Relaxed structures from a DFT study of the step O-H* + SiCl4 → O-SiCl3* + HCl on hydroxylated α-Al2O3(0001), with 15.3 bridging OH per nm²

They can include metastable forms, forms that only their symmetry keeps from distorting, and reference structures, such as a clean host or a free molecule. Many lattices were held, and may come from another functional. Learned potentials proposed many of the starting structures, and made any amorphous part.

A slab (49 Al, 3 Cl, 20 H, 84 O and 1 Si atoms), relaxed in r2SCAN+rVV10 with the first 35 atoms held:
157
Lattice="12.5758 0 0 -6.2879 10.891 0 0 0 19" pbc="T T F"
Al 0.001 0 4.75
Al 8.085 1.556 4.75
Al 3.594 3.112 4.75
Al -0.897 4.668 4.75
Al 7.187 6.224 4.75
Al 2.696 7.78 4.75
Al -1.796 9.335 4.75
O 11.002 0.59 4.887
O 1.299 1.069 4.887
O 3.871 1.453 4.887
O 6.511 2.146 4.887
O 9.383 2.625 4.887
O -0.621 3.009 4.887
O 2.019 3.702 4.887
O 4.892 4.181 4.887
O 7.464 4.565 4.887
O -2.472 5.258 4.887
O 0.401 5.737 4.887
O 2.972 6.121 4.887
O 5.612 6.814 4.887
O -4.091 7.293 4.887
O -1.519 7.677 4.887
O 1.121 8.369 4.887
O 3.994 8.848 4.887
O 6.565 9.233 4.887
O -3.37 9.925 4.887
O -0.498 10.404 4.887
O 2.074 10.789 4.887
Al 5.391 1.038 5.752
Al 0.899 2.594 5.752
Al 8.984 4.149 5.752
Al 4.492 5.705 5.752
Al 0.001 7.261 5.752
Al -4.491 8.817 5.752
Al 3.594 10.373 5.752
Al 2.696 0.518 6.026
Al 10.779 2.075 6.028
Al 6.29 3.631 6.028
Al 1.797 5.188 6.029
Al -2.694 6.742 6.029
Al 5.39 8.298 6.032
Al 0.899 9.856 6.029
O 4.277 0.067 7.024
O 6.79 0.561 7.025
O 9.599 0.933 7.026
O -0.215 1.622 7.027
O 2.298 2.111 7.019
O 5.109 2.488 7.024
O 7.87 3.18 7.028
O 10.381 3.671 7.024
O 0.617 4.047 7.027
O 3.374 4.738 7.036
O 5.889 5.226 7.022
O 8.702 5.601 7.026
O -1.109 6.289 7.031
O 1.401 6.785 7.035
O 4.2 7.151 7.041
O 6.97 7.846 7.025
O -3.092 8.339 7.022
O -0.277 8.711 7.03
O 2.474 9.403 7.033
O 4.989 9.893 7.026
O -4.775 10.267 7.024
Al 8.088 1.558 7.9
Al 3.598 3.104 7.891
Al -0.899 4.664 7.897
Al 7.186 6.222 7.896
Al 2.69 7.788 7.914
Al -1.794 9.336 7.894
Al 6.288 10.887 7.899
Al 0.891 2.583 8.347
Al 5.395 1.039 8.356
Al 8.983 4.153 8.358
Al 4.486 5.707 8.364
Al -0.001 7.267 8.361
Al -4.493 8.819 8.354
Al 3.591 10.377 8.361
O 8.361 0.126 9.209
O 11.188 0.483 9.211
O 1.113 0.962 9.208
O 3.875 1.674 9.207
O 6.7 2.038 9.212
O 9.202 2.525 9.212
O -0.62 3.241 9.199
O 2.215 3.565 9.186
O 4.71 4.073 9.205
O 7.465 4.791 9.207
O -2.279 5.151 9.209
O 0.234 5.649 9.231
O 5.802 6.701 9.199
O 8.299 7.189 9.205
O -1.526 7.902 9.2
O 1.305 8.244 9.25
O 3.801 8.74 9.207
O 6.563 9.459 9.202
O -3.186 9.817 9.205
O -0.682 10.301 9.201
O 2.937 6.342 9.256
Al 2.696 0.519 10.132
Al 10.789 2.084 10.135
Al 6.297 3.633 10.134
Al 1.814 5.118 10.086
Al -2.701 6.747 10.128
Al 5.399 8.301 10.124
Al 0.901 9.864 10.137
Al 12.553 0.02 10.47
Al 8.069 1.582 10.471
Al 3.592 3.121 10.459
Al -0.914 4.706 10.47
Al 7.165 6.247 10.465
Al 2.686 7.807 10.505
Al -1.822 9.362 10.455
O 6.937 0.452 11.35
O 9.613 1.114 11.312
O 2.442 2.012 11.343
O 5.121 2.659 11.314
O 0.646 4.262 11.261
O 3.165 4.658 11.324
O 6.038 5.116 11.346
O 8.708 5.77 11.305
O 4.254 7.317 11.255
O -2.944 8.231 11.345
O -0.277 8.889 11.281
O 5.133 9.783 11.337
O -4.765 10.44 11.304
H 4.823 0.602 11.393
O -0.414 1.55 11.366
H 0.357 2.143 11.374
O 7.666 3.105 11.37
O -2.025 3.569 11.356
H 8.416 3.724 11.395
H 3.908 5.286 11.355
O -1.325 6.23 11.362
H -0.623 6.9 11.366
O 6.77 7.771 11.361
H 7.526 8.383 11.389
O 2.282 9.346 11.371
H 3.037 9.961 11.397
O -2.221 10.881 11.365
O 1.644 6.787 11.701
H 7.298 0.167 12.193
H 9.777 1.354 12.224
H 2.809 1.737 12.187
H 5.286 2.909 12.223
H -1.646 3.293 12.194
H 0.892 4.312 12.187
H 6.415 4.843 12.187
H 8.882 6.016 12.214
H 4.449 7.438 12.185
H -2.567 7.962 12.188
H -0.156 9.111 12.207
H 5.461 9.494 12.193
H -4.589 10.656 12.22
Si 1.65 6.819 13.282
Cl 0.136 7.922 14.147
Cl 1.419 4.978 14.18
Cl 3.341 7.573 14.186

A slab (49 Al, 3 Cl, 20 H, 84 O and 1 Si atoms), relaxed in rev-vdW-DF2 with the first 35 atoms held:
157
Lattice="12.5758 0 0 -6.2879 10.891 0 0 0 19" pbc="T T F"
Al 0.001 0 4.75
Al 8.085 1.556 4.75
Al 3.594 3.112 4.75
Al -0.897 4.668 4.75
Al 7.187 6.224 4.75
Al 2.696 7.78 4.75
Al -1.796 9.335 4.75
O 11.002 0.59 4.887
O 1.299 1.069 4.887
O 3.871 1.453 4.887
O 6.511 2.146 4.887
O 9.383 2.625 4.887
O -0.621 3.009 4.887
O 2.019 3.702 4.887
O 4.892 4.181 4.887
O 7.464 4.565 4.887
O -2.472 5.258 4.887
O 0.401 5.737 4.887
O 2.972 6.121 4.887
O 5.612 6.814 4.887
O -4.091 7.293 4.887
O -1.519 7.677 4.887
O 1.121 8.369 4.887
O 3.994 8.848 4.887
O 6.565 9.233 4.887
O -3.37 9.925 4.887
O -0.498 10.404 4.887
O 2.074 10.789 4.887
Al 5.391 1.038 5.752
Al 0.899 2.594 5.752
Al 8.984 4.149 5.752
Al 4.492 5.705 5.752
Al 0.001 7.261 5.752
Al -4.491 8.817 5.752
Al 3.594 10.373 5.752
Al 2.696 0.518 6.049
Al 10.779 2.075 6.051
Al 6.29 3.631 6.051
Al 1.797 5.188 6.052
Al -2.694 6.742 6.052
Al 5.39 8.298 6.054
Al 0.899 9.856 6.051
O 4.275 0.068 7.047
O 6.791 0.559 7.047
O 9.601 0.934 7.049
O -0.218 1.622 7.049
O 2.298 2.109 7.041
O 5.111 2.489 7.046
O 10.381 3.669 7.046
O 5.889 5.224 7.044
O 8.703 5.602 7.048
O 6.968 7.847 7.047
O -3.092 8.337 7.044
O 4.99 9.891 7.048
O -4.773 10.269 7.047
O 7.868 3.18 7.051
O 0.618 4.048 7.05
O 3.373 4.739 7.059
O -1.112 6.29 7.053
O 1.401 6.783 7.057
O 4.202 7.153 7.062
O -0.276 8.712 7.052
O 2.472 9.404 7.056
Al 8.088 1.558 7.934
Al 3.598 3.104 7.923
Al -0.898 4.664 7.93
Al 7.185 6.221 7.929
Al 2.691 7.788 7.945
Al -1.795 9.336 7.926
Al 6.288 10.887 7.931
Al 5.395 1.038 8.389
Al 0.891 2.583 8.38
Al 8.983 4.153 8.39
Al 4.486 5.706 8.396
Al -0.001 7.267 8.393
Al -4.493 8.819 8.386
Al 3.592 10.377 8.393
O -0.621 3.24 9.245
O 2.214 3.567 9.231
O 5.801 6.702 9.243
O -1.528 7.901 9.244
O 6.562 9.458 9.247
O -3.187 9.819 9.25
O -0.679 10.3 9.247
O 8.36 0.124 9.255
O 11.188 0.484 9.256
O 1.115 0.961 9.253
O 3.875 1.673 9.252
O 6.699 2.038 9.258
O 9.204 2.524 9.258
O 4.713 4.072 9.25
O 7.464 4.79 9.252
O -2.28 5.152 9.254
O 0.235 5.649 9.277
O 2.938 6.342 9.299
O 8.3 7.188 9.25
O 1.305 8.245 9.294
O 3.804 8.74 9.252
Al 1.814 5.12 10.145
Al 2.697 0.519 10.187
Al 10.79 2.084 10.19
Al 6.298 3.633 10.19
Al -2.701 6.747 10.182
Al 5.399 8.3 10.179
Al 0.902 9.862 10.193
Al 12.553 0.02 10.531
Al 8.069 1.581 10.534
Al 3.591 3.122 10.52
Al -0.915 4.707 10.531
Al 7.164 6.248 10.526
Al -1.822 9.362 10.515
Al 2.686 7.806 10.564
O 0.649 4.245 11.328
O 4.257 7.298 11.32
O -0.274 8.868 11.347
O 6.924 0.451 11.421
O 9.618 1.097 11.38
O -0.406 1.557 11.437
O 2.429 2.014 11.414
H 0.376 2.156 11.445
O 5.124 2.642 11.382
O 7.673 3.111 11.443
O -2.038 3.571 11.427
O 3.172 4.667 11.395
O 6.025 5.116 11.418
H 3.926 5.302 11.421
O 8.711 5.753 11.372
O -1.318 6.239 11.432
H -0.61 6.922 11.427
O 6.776 7.778 11.433
O -2.959 8.233 11.414
O 2.289 9.35 11.444
O 5.12 9.784 11.408
O -4.761 10.423 11.371
O -2.214 10.888 11.437
H 4.841 0.615 11.465
H 8.433 3.738 11.466
H 7.543 8.397 11.459
H 3.056 9.971 11.467
O 1.632 6.784 11.774
H 7.299 0.157 12.268
H 9.782 1.349 12.3
H 2.809 1.731 12.262
H 5.289 2.904 12.299
H -1.643 3.286 12.268
H 0.885 4.328 12.267
H 6.415 4.837 12.263
H 8.886 6.011 12.289
H 4.446 7.436 12.261
H -2.572 7.956 12.262
H -0.153 9.094 12.283
H 5.466 9.488 12.266
H -4.586 10.654 12.295
Si 1.655 6.818 13.367
Cl 1.363 4.97 14.273
Cl 3.386 7.517 14.276
Cl 0.173 7.978 14.254

A slab (49 Al, 3 Cl, 20 H, 84 O and 1 Si atoms), relaxed in PBEsol with the first 35 atoms held:
157
Lattice="12.5758 0 0 -6.2879 10.891 0 0 0 19" pbc="T T F"
Al 0.001 0 4.75
Al 8.085 1.556 4.75
Al 3.594 3.112 4.75
Al -0.897 4.668 4.75
Al 7.187 6.224 4.75
Al 2.696 7.78 4.75
Al -1.796 9.335 4.75
O 11.002 0.59 4.887
O 1.299 1.069 4.887
O 3.871 1.453 4.887
O 6.511 2.146 4.887
O 9.383 2.625 4.887
O -0.621 3.009 4.887
O 2.019 3.702 4.887
O 4.892 4.181 4.887
O 7.464 4.565 4.887
O -2.472 5.258 4.887
O 0.401 5.737 4.887
O 2.972 6.121 4.887
O 5.612 6.814 4.887
O -4.091 7.293 4.887
O -1.519 7.677 4.887
O 1.121 8.369 4.887
O 3.994 8.848 4.887
O 6.565 9.233 4.887
O -3.37 9.925 4.887
O -0.498 10.404 4.887
O 2.074 10.789 4.887
Al 5.391 1.038 5.752
Al 0.899 2.594 5.752
Al 8.984 4.149 5.752
Al 4.492 5.705 5.752
Al 0.001 7.261 5.752
Al -4.491 8.817 5.752
Al 3.594 10.373 5.752
Al 2.696 0.518 6.041
Al 10.779 2.075 6.042
Al 6.29 3.631 6.042
Al 1.797 5.188 6.044
Al -2.694 6.742 6.043
Al 5.39 8.298 6.045
Al 0.899 9.856 6.043
O 4.275 0.068 7.037
O 6.789 0.558 7.038
O 9.602 0.933 7.039
O -0.217 1.624 7.039
O 2.297 2.11 7.032
O 5.112 2.488 7.036
O 7.869 3.18 7.04
O 10.381 3.669 7.036
O 0.62 4.048 7.041
O 3.373 4.74 7.049
O 5.887 5.224 7.034
O 8.704 5.601 7.038
O -1.111 6.29 7.044
O 1.4 6.783 7.046
O 6.968 7.847 7.037
O -3.094 8.337 7.034
O -0.275 8.711 7.042
O 2.473 9.404 7.045
O 4.989 9.891 7.038
O -4.772 10.268 7.036
O 4.202 7.152 7.052
Al 8.088 1.557 7.918
Al 3.599 3.104 7.908
Al -0.898 4.664 7.916
Al 7.185 6.221 7.913
Al 2.691 7.787 7.929
Al -1.795 9.335 7.912
Al -6.287 10.888 7.916
Al 5.394 1.036 8.373
Al 0.892 2.584 8.365
Al 8.983 4.152 8.374
Al 4.484 5.707 8.381
Al -0.001 7.267 8.377
Al -4.494 8.818 8.369
Al 3.592 10.377 8.377
O 8.362 0.125 9.233
O 11.189 0.483 9.236
O 1.113 0.962 9.231
O 3.876 1.674 9.229
O 6.7 2.036 9.237
O 9.202 2.524 9.237
O -0.618 3.244 9.225
O 2.214 3.565 9.215
O 4.711 4.073 9.229
O 7.465 4.791 9.229
O -2.279 5.15 9.234
O 5.801 6.701 9.224
O 8.297 7.187 9.227
O -1.529 7.901 9.22
O 3.804 8.74 9.23
O 6.563 9.46 9.225
O -3.186 9.817 9.229
O -0.682 10.298 9.228
O 0.235 5.65 9.258
O 2.937 6.343 9.279
O 1.308 8.245 9.273
Al 1.813 5.12 10.125
Al 2.697 0.519 10.157
Al 10.789 2.085 10.161
Al 6.297 3.632 10.159
Al -2.704 6.746 10.151
Al 5.401 8.302 10.153
Al 0.9 9.861 10.165
Al 12.552 0.021 10.504
Al 8.068 1.58 10.507
Al 3.589 3.123 10.495
Al -0.915 4.71 10.507
Al 7.161 6.247 10.499
Al 2.691 7.811 10.533
Al -1.825 9.362 10.491
O 9.618 1.097 11.349
O 5.124 2.641 11.35
O 0.648 4.248 11.308
O 8.709 5.75 11.34
O 4.259 7.298 11.289
O -0.277 8.86 11.313
O -4.762 10.423 11.34
O 6.929 0.443 11.392
H 4.842 0.617 11.422
O -0.407 1.56 11.406
O 2.437 2.005 11.386
H 0.378 2.159 11.404
O 7.671 3.111 11.411
O -2.029 3.565 11.402
H 8.432 3.742 11.423
O 3.169 4.667 11.368
O 6.035 5.107 11.391
H 3.919 5.309 11.386
O -1.323 6.246 11.401
H -0.621 6.94 11.375
O 6.778 7.78 11.4
O -2.958 8.227 11.385
H 7.548 8.399 11.414
O 2.29 9.352 11.414
O 5.128 9.779 11.381
H 3.056 9.978 11.428
O -2.217 10.889 11.405
O 1.64 6.789 11.742
H 7.336 0.118 12.213
H 2.862 1.691 12.203
H -1.584 3.245 12.206
H 0.873 4.388 12.245
H 6.475 4.794 12.201
H 8.886 6.035 12.247
H 4.427 7.441 12.235
H -2.534 7.919 12.205
H 5.519 9.45 12.208
H 9.78 1.381 12.26
H 5.291 2.934 12.257
H -0.133 9.06 12.255
H -4.584 10.683 12.254
Si 1.674 6.844 13.331
Cl 1.2 5.05 14.242
Cl 3.457 7.367 14.235
Cl 0.329 8.149 14.215
